Relaxed structures: amorphous Nb35Ta7Te58 oxide

A learned potential made each cell by melting and quenching, and DFT then relaxed it at 0 K.

A cell of the glass, with its volume free (Nb10O66Ta2Te18), relaxed in r2SCAN+rVV10:
96
Lattice="11.1381 0 0 0 11.1381 0 0 0 11.1381" pbc="T T T"
O 1.625 7.946 0.035
Te 0.675 1.694 0.279
Te 4.527 2.273 0.28
Te 5.883 8.366 0.331
O 5.294 3.987 0.571
O 5.446 6.549 0.608
Te 10.679 7.099 0.594
O 4.172 0.109 0.821
Te 2.807 9.911 0.819
O 1.198 4.997 0.943
O 10.129 8.89 0.998
O 9.353 3.282 1.146
O 2.891 2.55 1.252
O 9.088 6.334 1.406
Nb 8.627 10.003 1.39
O 7.385 8.382 1.507
O 9.417 0.641 1.578
O 4.474 8.778 1.613
O 6.85 10.949 1.626
O 5.379 1.94 1.997
Te 2.218 6.07 2.095
Te 8.389 2.14 2.262
O 0.469 7.114 2.258
Te 5.37 0.112 2.718
O 3.631 4.491 2.738
O 6.965 4.419 2.807
O 2.675 0.772 3.033
Nb 8.124 6.019 2.984
O 0.828 2.981 3.127
Nb 2.668 2.746 3.226
O 8.8 10.024 3.362
O 6.112 6.495 3.532
O 9.351 5.08 3.849
O 1.592 5.405 3.802
O 9.39 2.339 3.871
Nb 5.32 4.49 3.869
O 6.295 9.192 4.144
O 6.441 0.965 4.156
O 8.555 7.509 4.198
O 0.259 0.468 4.312
O 4.333 2.752 4.33
O 1.968 9.32 4.607
Te 5.057 7.606 4.737
Nb 2.237 0.089 4.774
Nb 11.104 2.216 4.797
Te 8.061 9.193 4.859
Te 0.117 5.885 4.971
O 1.974 2.114 5.131
O 4.477 5.692 5.084
O 6.288 3.602 5.305
O 3.996 0.304 5.35
O 0.101 4.175 5.667
Nb 5.576 1.639 5.776
O 1.534 6.706 6.079
O 6.311 7.471 6.121
Nb 1.725 8.585 6.398
O 10.681 8.512 6.458
O 10.725 1.693 6.679
Te 8.071 3.774 6.713
O 3.522 8.559 6.72
O 1.48 10.757 6.656
O 6.047 11.015 6.769
O 7.142 2.113 6.981
O 4.338 2.353 7.07
O 6.95 5.051 7.524
Te 4.294 4.235 7.613
O 8.868 6.711 7.566
O 8.058 8.963 7.934
Te 0.446 0.611 7.984
Ta 6.953 7.143 8.029
Te 9.851 8.328 8.138
Te 4.851 10.309 8.061
O 2.507 4.143 8.227
O 10.193 10.559 8.218
O 8.974 3.331 8.343
O 1.422 8.799 8.399
O 5.649 8.696 8.454
O 5.186 6.164 8.727
O 5.098 3.691 9.23
O 1.054 6.3 9.194
Te 7.796 0.372 9.275
O 5.895 0.074 9.48
Te 2.499 7.652 9.484
Nb 1.669 4.64 9.947
O 7.195 6.982 9.896
O 10.374 1.653 10.144
O 1.71 2.63 10.142
Ta 9.155 3.401 10.241
O 10.73 4.386 10.231
O 3.428 9.429 10.232
Nb 5.883 5.251 10.312
O 7.723 1.84 10.449
O 7.644 4.554 10.437
O 3.215 5.38 10.55
O 8.248 10.233 10.622
O 1.443 0.029 10.933

A cell of the glass, with its volume free (Nb12O71Ta2Te18), relaxed in r2SCAN+rVV10:
103
Lattice="11.534 0 0 0 11.534 0 0 0 11.534" pbc="T T T"
O 5.484 6.626 0.2
O 7.893 4.842 0.512
O 0.283 0.54 0.683
O 3.681 8.995 0.689
O 0.406 5.376 0.78
O 2.927 6.327 0.764
O 6.121 1.827 0.909
O 4.865 4.149 1.008
Ta 10.097 5.434 1.017
O 7.83 8.266 1.039
O 10.281 9.636 0.979
O 9.047 1.509 1.288
Te 7.111 0.326 1.526
O 1.103 8.236 1.518
Nb 0.41 10.268 1.744
Te 10.867 1.743 1.777
Te 4.317 2.539 1.783
O 5.279 10.951 1.887
O 2.509 3.651 2.144
Nb 1.868 5.355 2.065
O 9.977 6.963 2.264
Nb 9.191 8.63 2.363
O 2.283 10.506 2.434
Nb 4.039 9.746 2.476
Te 7.504 4.033 2.642
O 9.358 4.395 2.588
O 6.89 5.932 2.602
O 5.012 8.07 2.939
O 8.497 10.573 2.929
O 11.004 0.288 2.985
O 7.067 1.041 3.264
O 5.052 3.011 3.398
O 0.377 5.315 3.393
O 11.12 9.351 3.395
O 2.673 6.332 3.564
Te 5.266 6.35 3.642
O 8.324 8.3 3.982
O 4.205 10.235 4.377
Te 8.552 0.167 4.472
O 7.526 4.157 4.557
O 2.163 4.103 4.903
Te 1.299 5.84 5.004
O 6.314 6.899 5.12
O 1.829 9.154 5.052
Nb 11.44 9.693 5.344
O 0.799 0.06 5.402
Te 8.228 6.956 5.437
O 5.055 4.392 5.541
Te 0.496 1.901 5.584
Te 6.195 2.838 5.586
O 9.658 10.427 5.556
O 7.171 11.052 5.577
Te 3.226 10.043 5.96
O 4.437 2.08 6.126
O 11.481 4.582 6.085
O 10.918 8.007 6.051
Nb 3.384 3.674 6.314
O 4.006 8.406 6.438
O 7.737 8.423 6.531
O 3.019 5.751 6.601
O 1.903 2.255 6.805
O 10.657 1.883 6.869
O 8.109 5.898 7.17
O 0.393 9.924 7.279
Nb 7.735 10.133 7.306
O 6.677 3.476 7.364
O 5.701 10.587 7.565
O 5.412 6.138 7.708
O 8.643 0.265 7.768
Te 10.665 4.523 7.791
Nb 3.745 7.046 7.857
O 1.822 7.759 8.043
Nb 0.043 8.196 8.004
O 3.5 3.81 8.197
O 10.932 6.33 8.205
O 9.486 9.28 8.228
Nb 6.866 5.125 8.346
Te 10.359 0.522 8.569
O 0.658 3.935 8.774
O 4.71 8.413 9.089
O 7.264 9.712 9.205
Nb 2.278 2.983 9.341
O 3.11 10.52 9.303
O 9.834 2.124 9.416
O 8.429 4.344 9.389
Te 5.28 10.137 9.375
O 3.436 6.237 9.578
O 1.186 1.242 9.746
O 3.642 1.616 9.705
O 7.311 6.785 9.724
O 5.665 4.604 9.906
O 11.232 8.638 9.866
Te 9.402 9.246 10.17
O 9.677 11.123 10.244
Te 2.573 0.234 10.617
Te 8.587 3.004 10.669
O 2.75 3.93 10.838
Ta 4.301 5.285 10.991
O 9.497 6.586 11.257
O 1.33 10.088 11.416
O 10.154 3.662 11.48
Nb 7.367 6.661 11.507
Te 2.103 8.222 11.463

A cell of the glass, with its volume free (Nb11O71Ta3Te18), relaxed in r2SCAN+rVV10:
103
Lattice="11.6592 0 0 0 11.6592 0 0 0 11.6592" pbc="T T T"
O 0.814 4.216 0.149
O 3.655 8.413 0.121
O 6.058 4.153 0.343
O 6.308 8.538 0.307
O 5.091 10.89 0.268
Te 3.911 0.921 0.471
Nb 10.779 3.486 0.452
O 8.789 3.867 0.461
O 11.401 7.114 0.634
Te 1.763 7.949 0.616
O 8.843 9.82 0.629
O 3.226 2.855 0.766
O 5.676 1.805 0.865
O 8.941 0.928 1.178
O 8.699 6.957 1.231
Nb 7.734 8.674 1.494
O 2.71 5.246 1.587
O 1.967 9.92 1.728
O 11.044 2.255 1.796
Te 6.537 3.333 2.131
O 10.567 4.972 2.087
Te 10.394 6.925 2.179
O 11.223 11.07 2.531
O 6.646 9.975 2.616
O 3.818 0.622 2.667
O 5.624 4.917 2.925
Te 4.904 8.821 2.853
Ta 10.019 0.94 2.977
O 3.829 7.2 3.066
O 6.37 7.54 3.078
Nb 3.473 5.352 3.22
O 8.857 8.871 3.275
Te 1.11 10.288 3.322
O 5.769 2.327 3.548
O 9.27 2.66 3.644
O 8.41 5.282 3.599
O 0.588 8.473 3.629
O 8.499 11.61 3.588
O 3.502 3.517 3.99
Nb 10.202 4.304 4.02
O 0.17 3.374 4.1
Nb 4.087 1.629 4.161
Nb 6.891 5.994 4.34
O 11.076 6.09 4.325
O 2.052 5.708 4.371
Te 7.936 10.031 4.443
O 10.785 0.742 4.743
O 4.775 9.247 4.685
O 2.242 1.527 4.949
Nb 0.836 7.09 5.212
O 5.027 6.531 5.442
Te 1.547 3.194 5.506
O 7.864 7.268 5.497
O 4.93 0.704 5.595
O 6.648 4.727 5.667
O 2.478 7.976 5.691
O 9.375 9.917 5.784
O 9.929 4.346 5.961
O 11.373 8.217 6.219
Te 10.003 1.701 6.372
Ta 4.208 8.41 6.402
O 7.627 0.669 6.456
O 0.22 2.361 6.674
O 0.562 5.839 6.778
O 1.005 10.642 6.789
Nb 10.933 9.902 6.939
O 6.167 8.766 6.952
O 3.212 3.409 7.057
Te 5.237 5.454 7.072
Te 5.979 0.418 7.197
Te 7.761 7.781 7.313
O 3.696 9.936 7.328
O 10.339 0.149 7.435
Te 10.709 5.002 7.623
O 4.18 6.993 7.729
O 9.513 6.391 7.847
O 6.788 6.26 7.943
O 3.104 0.781 8.028
O 5.628 2.093 8.012
O 9.952 2.351 8.354
Nb 2.229 10.794 8.371
Nb 3.603 2.548 8.608
O 1.647 8.788 8.559
O 10.626 9.36 8.658
O 0.719 0.103 9.244
Nb 10.698 0.946 9.391
O 4.748 3.894 9.527
Te 0.389 7.95 9.606
O 7.465 4.018 9.661
O 2.211 3.041 9.817
O 3.223 10.503 10.017
O 4.588 1.49 10.35
O 9.45 11.488 10.256
O 10.241 4.869 10.361
O 7.47 1.567 10.486
Ta 6.085 2.878 10.545
O 1.784 6.889 10.614
Te 4.758 9.481 10.71
O 10.973 2.125 10.809
Te 8.445 5.19 10.772
O 0.759 9.154 11.096
Te 2.649 4.285 11.337
Te 8.018 11.639 11.531

A cell of the glass, with its volume free (Nb10O66Ta2Te18), relaxed in r2SCAN+rVV10:
96
Lattice="11.2694 0 0 0 11.2694 0 0 0 11.2694" pbc="T T T"
O 3.621 10.617 0.109
O 1.106 6.862 0.279
O 6.23 8.17 0.481
Te 6.463 10.038 0.463
Te 8.886 1.837 0.564
Nb 1.461 2.276 0.632
O 8.033 5.814 0.608
Te 9.933 9.647 0.796
O 10.474 2.62 1.139
O 1.305 4.174 1.059
Ta 4.752 6.95 1.124
Te 2.687 9.509 1.239
O 6.482 3.506 1.273
O 3.123 1.743 1.632
O 9.238 8.208 1.759
Nb 1.176 5.919 1.853
O 3.124 6.238 1.946
O 9.643 11.098 1.921
O 10.437 5.671 2.025
O 4.267 8.805 2.145
Te 8.712 6.348 2.3
O 6.83 9.968 2.382
O 0.972 1.93 2.706
O 5.638 6.193 2.717
O 2.077 10.675 2.729
Nb 6.62 3.492 3.076
O 4.571 3.702 3.128
O 8.255 4.334 3.107
O 4.619 0.078 3.153
O 0.814 7.464 3.191
Te 3 0.969 3.359
O 7.055 1.666 3.409
Te 10.829 3.003 3.41
O 1.592 4.878 3.746
Nb 5.548 9.602 3.835
O 9.7 1.64 4.058
Te 4.485 5.35 4.059
Te 8.143 0.363 4.248
O 9.647 8.1 4.433
O 6.747 8.261 4.429
O 4.023 8.883 4.818
O 6.079 4.685 4.851
Te 0.214 7.772 4.951
O 6.39 10.814 5.008
O 0.351 3.098 5.215
O 11.117 5.988 5.478
Nb 1.36 4.71 5.583
O 3.192 3.808 5.83
O 8.089 6.413 5.83
Te 8.238 8.288 5.849
O 2.364 6.594 5.863
O 7.98 1.145 6.002
O 5.175 6.738 6.235
Nb 3.661 7.871 6.394
O 5.281 2.079 6.556
O 7.565 4.018 6.739
Te 9.192 2.867 7.043
Nb 6.714 5.591 7.013
O 2.334 9.365 7.03
O 9.974 8.168 7.058
O 5.017 9.147 7.435
Te 6.485 0.847 7.474
Te 3.939 3.201 7.483
O 1.036 4.268 7.553
O 5.008 4.665 7.646
O 10.495 1.571 7.817
O 7.231 7.612 7.755
O 7.767 2.013 8.277
O 9.718 4.097 8.404
O 3.448 7.301 8.373
O 1.759 0.394 8.535
O 0.676 6.821 8.67
Ta 10.797 8.401 8.747
Te 2.779 10.094 8.721
Te 5.82 8.241 8.885
O 10.672 10.325 8.912
O 4.961 1.073 9.003
O 7.113 5.391 8.998
Te 0.205 4.513 9.238
Nb 11.237 0.789 9.318
O 1.474 8.991 9.617
O 6.412 9.873 9.56
O 2.31 5.061 9.782
Nb 2.294 6.869 9.795
O 0.583 2.739 9.924
O 5.605 3.34 10.049
O 9.706 7.936 10.045
O 9.577 0.958 10.359
O 3.034 2.407 10.565
O 8.408 3.336 10.738
Nb 6.977 4.636 10.694
Te 4.792 1.806 10.782
O 3.537 7.783 11.073
O 0.846 0.643 11.215
O 5.353 5.664 11.224
O 8.278 10.004 11.18

A cell of the glass, with its volume free (Nb12O71Ta2Te18), relaxed in r2SCAN+rVV10:
103
Lattice="11.423 0 0 0 11.423 0 0 0 11.423" pbc="T T T"
Te 6.512 3.376 0.297
O 5.063 2.155 0.448
O 4.923 9.604 0.546
Nb 10.462 3.612 0.648
Nb 0.595 0.764 0.812
O 11.359 8.743 0.78
O 2.606 1.019 0.913
Te 5.01 6.588 0.983
O 8.671 0.206 1.188
O 5.108 4.714 1.176
O 2.29 9.209 1.176
O 6.819 6.995 1.469
Te 3.509 2.431 1.831
O 10.723 5.105 1.778
O 0.44 2.484 1.858
O 9.039 2.985 1.853
O 0.251 11.029 2.134
O 8.103 9.416 2.229
Te 7.179 11.118 2.347
Te 3.715 9.837 2.383
Nb 0.645 8.937 2.579
O 0.845 7.095 2.666
O 9.194 7.029 2.823
O 4.665 8.322 2.834
O 4.771 1.517 2.931
Te 7.565 7.755 3.149
O 7.934 0.971 3.524
Te 11.093 5.757 3.539
O 2.388 1.933 3.591
O 7.34 4.083 3.597
O 1.197 4.53 3.597
O 2.241 9.306 3.565
Nb 8.814 2.698 3.713
O 10.468 1.556 4.032
Nb 0.645 2.691 3.962
O 5.55 6.051 3.988
O 10.261 3.928 4.083
O 6.544 10.318 4.147
O 10.974 9.202 4.189
Te 3.601 6.812 4.63
Nb 4.281 1.336 4.871
O 4.32 3.372 4.995
O 3.488 11.096 4.957
Te 6.473 4.833 5.114
Te 10.505 10.801 5.188
O 0.862 11.399 5.333
O 1.707 6.913 5.353
O 7.797 6.173 5.528
O 4.159 8.351 5.56
O 5.908 0.975 5.684
O 8.179 2.899 5.667
O 0.829 2.897 5.818
O 8.18 8.977 5.808
Te 6.787 10.591 6.011
O 4.072 5.719 6.152
O 8.332 0.21 6.395
O 0.015 5.268 6.364
O 3.205 1.67 6.503
Te 3.291 3.775 6.577
Nb 2.318 10.913 6.613
O 1.844 9.218 6.818
O 10.344 1.883 6.947
Te 0.698 7.033 6.94
Nb 7.938 7.513 6.991
O 10.576 10.136 7.031
O 6.018 7.802 7.125
Te 8.502 2.078 7.326
Ta 11.289 3.663 7.372
O 4.117 10.322 7.423
O 9.579 6.827 7.603
Te 4.286 8.407 7.609
O 4.718 3.673 7.814
O 9.382 3.864 7.994
O 1.195 0.12 8.124
O 2.005 6.294 8.073
O 1.342 3.499 8.493
O 7.453 5.868 8.484
O 8.061 8.832 8.509
Nb 11.086 10.687 8.79
O 11.161 5.338 8.942
O 9.703 0.589 9.109
Te 5.097 5.299 9.069
Nb 9.188 5.633 9.192
O 0.236 8.888 9.225
O 5.401 9.038 9.282
Nb 1.516 5.179 9.815
O 6.083 3.929 9.938
O 3.43 4.877 9.973
O 2.918 9.469 10.037
Te 4.606 10.4 10.291
O 9.212 7.119 10.351
Te 8.075 8.734 10.369
O 7.066 10.838 10.412
O 9.515 9.959 10.457
O 5.607 6.549 10.615
Nb 8.576 0.468 10.735
O 7.564 2.037 10.674
O 1.541 6.906 10.718
O 0.636 10.969 10.726
O 9.338 4.369 10.755
Ta 1.262 8.787 10.835
O 0.761 4.117 11.131
O 10.497 1.677 11.363

A cell of the glass, with its volume free (Nb10O66Ta2Te18), relaxed in r2SCAN+rVV10:
96
Lattice="11.3259 0 0 0 11.3259 0 0 0 11.3259" pbc="T T T"
O 8.471 11.029 0.167
Te 6.569 11.07 0.229
Nb 7.26 7.89 0.651
Te 0.118 2.503 0.842
Nb 0.397 6.276 0.82
O 10.882 0.761 1.063
O 3.336 8.649 1.247
O 5.829 6.97 1.28
Te 2.728 10.464 1.3
O 7.573 3.493 1.387
O 1.262 4.764 1.352
O 3.754 5.624 1.444
O 2.079 2.149 1.6
Nb 3.245 3.626 1.638
O 10.044 6.004 1.585
O 6.419 9.784 1.635
O 10.335 9.655 1.77
O 6.652 0.806 1.93
O 4.922 2.908 1.929
O 0.852 7.439 2.185
Nb 4.074 7.277 2.309
O 8.262 7.798 2.31
O 10.807 3.164 2.606
O 3.983 11.026 2.563
Ta 6.69 2.644 2.799
Nb 11.294 8.937 3.162
O 1.606 9.73 3.208
Te 8.941 6.368 3.335
Nb 5.777 10.908 3.415
O 3.014 4.145 3.504
O 5.246 8.251 3.469
O 8.419 2.235 3.663
O 2.997 6.811 3.718
O 5.866 1.282 4.149
O 6.341 4.033 4.109
O 10.36 7.351 4.066
Te 1.704 5.281 4.231
Te 10.206 2.472 4.311
O 7.062 9.929 4.349
O 10.525 10.019 4.579
O 7.701 7.199 4.836
O 1.007 3.538 5.028
Ta 6.247 8.277 5.113
O 4.615 10.256 5.057
O 9.694 4.076 5.169
Te 2.798 10.456 5.535
O 4.892 6.995 5.824
Te 6.763 3.365 5.919
O 2.415 5.572 5.977
O 2.61 8.681 6.142
Te 9.814 9.906 6.344
O 9.032 0.247 6.446
O 0.542 1.575 6.565
O 5.046 3.999 6.585
O 7.611 4.9 6.58
O 6.313 9.126 6.821
Te 1.482 3.188 6.946
Te 3.472 6.996 7.039
O 0.181 10.39 7.041
O 3.037 0.07 7.174
Nb 9.501 4.769 7.236
O 9.72 6.595 7.324
O 0.061 4.317 7.473
O 9.037 2.774 7.672
O 6.422 2.335 7.894
Nb 0.504 0.585 8.34
Te 4.734 3.28 8.388
O 5.029 7.299 8.435
Te 8.226 1.307 8.464
O 3.441 5.029 8.535
O 7.783 8.17 8.62
Nb 5.89 8.97 8.652
O 1.345 2.196 8.82
O 5.689 10.892 8.834
O 10.526 8.561 8.867
O 3.809 9.33 8.944
O 10.138 0.707 9.11
O 8.97 5.116 9.073
Te 3.659 11.195 9.182
Nb 9.136 7.167 9.276
Te 0.935 7.863 9.504
O 1.609 10.834 9.464
O 5.673 4.318 9.611
O 7.88 2.132 10.218
O 11.027 6.477 10.172
Te 3.92 5.615 10.371
O 2.132 6.458 10.632
O 6.467 9.119 10.611
O 7.819 6.582 10.791
Te 8.111 3.952 10.867
O 3.333 3.901 10.986
O 9.165 8.523 11.038
O 0.727 8.633 11.2
Te 10.185 10.149 11.241
O 4.006 10.891 11.243
O 9.905 3.635 11.255
